Relaxed surfaces of Ge3Co17Ag20Ga (P-3)

Miller indices refer to the conventional cell with roughly a = 5.0 Å, c = 27.2 Å. A slab's termination, or an adsorbate's site, needn't be the most stable one. Unless it was free, the lattice is the bulk crystal's, which may come from another functional.

A (0001) slab (20 Ag, 17 Co, 1 Ga and 3 Ge atoms, net moment 29 μB), relaxed in r2SCAN with the first 29 atoms held:
41
Lattice="4.9978 0 0 -2.4989 4.3283 0 0 0 39.3759" pbc="T T F"
Ag 1.659 0.013 11.959
Ag 4.157 1.431 11.959
Ag 1.68 2.885 11.959
Ag 0 2.886 14.244
Ag 0 0 14.401
Ag 2.499 1.443 14.39
Co 1.262 0.728 16.78
Co 3.736 0.729 16.78
Ge 0 2.886 16.805
Co 2.498 2.871 16.78
Co 0 1.438 18.822
Co 2.499 1.443 18.808
Co -1.254 3.609 18.822
Co 1.254 3.609 18.822
Ge 0 0 20.875
Co 2.499 0 20.875
Co -1.249 2.164 20.875
Co 1.249 2.164 20.875
Co 1.245 0.719 22.929
Co 3.753 0.719 22.929
Co 0 2.886 22.943
Co 2.499 2.89 22.929
Ge 2.499 1.443 24.946
Co 0.001 1.457 24.971
Co -1.238 3.599 24.971
Co 1.237 3.6 24.971
Ag 0 0 27.349
Ag 0 2.886 27.361
Ag 2.499 1.443 27.507
Ga 0 0 7.186
Ag 2.499 1.443 7.184
Ag 0 2.886 7.197
Ag 3.342 0.002 9.576
Ag 0.83 1.433 9.576
Ag 3.325 2.893 9.576
Ag 0.817 1.443 29.778
Ag -1.658 2.899 29.778
Ag 0.841 4.315 29.778
Ag 1.668 0.002 32.148
Ag 4.162 1.444 32.148
Ag 1.667 2.883 32.148
